Relaxed surfaces of Hf3Te4 (P63/m)

Miller indices refer to the conventional cell with roughly a = 10.9 Å, c = 3.9 Å. A slab's termination, or an adsorbate's site, needn't be the most stable one. Unless it was free, the lattice is the bulk crystal's, which may come from another functional.

A (10-10) slab (12 Hf and 16 Te atoms), relaxed in r2SCAN+rVV10 with the first 13 atoms held:
28
Lattice="3.9233 0 0 0 10.8836 0 0 0 32.3099" pbc="T T F"
Hf 2.942 4.674 13.058
Te 2.942 7.469 13.715
Te 0.981 3.415 14.728
Hf 0.981 6.21 15.384
Te 0.981 8.737 16.925
Te 2.942 1.269 17.432
Te 2.942 5.442 17.363
Hf 0.981 3.344 17.687
Hf 2.942 9.554 18.85
Hf 0.981 6.771 19.018
Hf 2.942 2.098 20.181
Te 0.981 4.173 20.436
Te 0.981 0 20.505
Te 0.981 3.37 7.535
Te 2.942 0.013 7.653
Te 2.942 6.908 7.972
Hf 0.981 8.948 8.529
Hf 2.942 4.326 9.366
Hf 0.981 1.268 9.462
Hf 2.942 7.657 10.786
Te 0.981 5.547 11.094
Te 0.981 9.766 11.201
Te 2.942 2.219 11.335
Te 2.942 7.56 20.932
Hf 2.942 10.066 22.511
Te 2.942 2.06 23.149
Te 0.981 8.646 24.278
Hf 0.981 0.439 24.469

A (11-20) slab (12 Hf and 16 Te atoms), relaxed in r2SCAN+rVV10:
28
Lattice="3.9233 0 0 0 18.8509 0 0 0 25.8836" pbc="T T F"
Te 0.981 6.402 7.384
Te 0.981 10.282 8.459
Hf 2.942 8.213 8.558
Te 0.981 15.485 8.644
Hf 2.942 5.029 9.161
Te 0.981 2.947 9.641
Hf 0.981 12.939 9.652
Hf 2.942 15.271 10.79
Te 2.942 18.341 10.966
Te 2.942 7.147 11.1
Te 2.942 12.455 11.574
Hf 0.981 5.034 11.67
Hf 0.981 1.243 12.13
Te 0.981 15.6 12.928
Te 2.942 3.251 12.955
Hf 2.942 17.608 13.754
Hf 2.942 13.817 14.214
Te 0.981 6.396 14.309
Te 0.981 11.704 14.784
Te 0.981 0.51 14.917
Hf 0.981 3.58 15.093
Hf 2.942 5.912 16.231
Te 2.942 15.904 16.242
Hf 0.981 13.822 16.723
Te 2.942 3.366 17.239
Hf 0.981 10.638 17.325
Te 2.942 8.569 17.425
Te 2.942 12.449 18.5

A (21-31) slab (24 Hf and 32 Te atoms), relaxed in r2SCAN+rVV10 with the first 22 atoms held:
56
Lattice="11.5691 0 0 -2.4584 13.1901 0 0 0 25.6733" pbc="T T F"
Te 8.801 6.23 10.911
Hf 7.368 3.758 11.137
Hf 3.051 11.903 11.177
Te 5.452 1.6 11.298
Te 0.998 6.427 11.738
Hf 10.651 4.269 11.899
Hf 0.94 9.314 11.858
Te 9.217 1.796 12.124
Te 1.526 2.639 12.261
Te 0.422 12.096 12.314
Hf 3.636 6.988 12.775
Hf 4.144 3.62 12.898
Te 6.254 7.969 13.412
Te 4.9 11.702 13.359
Te -1.437 8.812 13.549
Hf 6.84 1.294 13.815
Hf 8.698 6.339 13.775
Te 6.782 4.182 13.936
Te 2.328 9.009 14.375
Hf 0.412 6.851 14.536
Hf 2.271 11.896 14.496
Te 10.548 4.378 14.762
Te 2.007 6.823 7.914
Hf 1.222 2.103 8.005
Te 3.831 2.896 8.009
Te 7.582 3.463 8.166
Te 1.7 12.234 8.451
Hf 6.114 1.167 8.728
Te -0.533 4.047 8.849
Hf 1.606 9.43 8.931
Te 5.527 12.414 9.334
Te -2.284 13.154 9.282
Hf 9.402 1.693 9.428
Hf -0.33 6.856 9.462
Te -1.074 9.544 9.622
Hf 2.188 4.359 9.97
Hf 2.808 1.154 10.181
Te 4.856 5.369 10.741
Te 3.654 9.14 10.774
Te 4.126 1.468 14.899
Te 2.924 5.239 14.932
Hf 4.973 9.455 15.492
Hf 5.592 6.249 15.703
Te 8.854 1.064 16.051
Hf 8.11 3.752 16.211
Hf -1.622 8.916 16.245
Te -0.205 11.385 16.339
Te 7.606 10.644 16.392
Hf 6.174 1.179 16.743
Te 8.314 6.561 16.825
Hf 1.666 9.442 16.945
Te 3.622 11.564 17.222
Te 0.198 7.145 17.507
Te 3.949 7.712 17.664
Hf 6.559 8.506 17.668
Te 5.774 3.785 17.759

A (12-30) slab (18 Hf and 24 Te atoms), relaxed in r2SCAN+rVV10 with the first 22 atoms held:
42
Lattice="3.9233 0 0 0 28.7953 0 0 0 29.993" pbc="T T F"
Te 2.942 17.368 12.14
Te 0.981 27.881 12.749
Te 0.981 4.835 13.084
Hf 0.981 1.979 13.378
Te 2.942 24.489 13.389
Te 0.981 14.398 13.632
Hf 0.981 18.77 13.691
Hf 0.981 22.444 13.827
Hf 2.942 12.522 14.625
Hf 2.942 16.195 14.76
Te 2.942 20.568 14.82
Hf 2.942 4.192 15.074
Te 0.981 10.477 15.063
Te 2.942 1.336 15.368
Te 2.942 7.084 15.702
Te 0.981 17.597 16.312
Te 0.981 23.346 16.646
Hf 0.981 20.49 16.941
Te 2.942 14.205 16.951
Te 0.981 4.114 17.195
Hf 0.981 8.486 17.254
Hf 0.981 12.16 17.389
Te 0.981 2.282 7.891
Hf 2.942 4.389 7.93
Te 2.942 27.683 8.707
Te 2.942 6.295 9.831
Te 0.981 24.576 9.805
Hf 0.981 0.368 10.143
Hf 0.981 4.077 10.218
Hf 2.942 22.909 11.14
Te 2.942 2.168 11.247
Hf 2.942 26.348 11.201
Te 0.981 20.814 11.425
Hf 2.942 5.969 18.174
Te 2.942 10.259 18.398
Hf 2.942 22.266 18.426
Te 2.942 19.667 19.07
Te 0.981 7.167 19.871
Te 0.981 13.05 20.216
Hf 0.981 10.091 20.557
Hf 2.942 11.925 21.971
Te 2.942 9.332 22.682
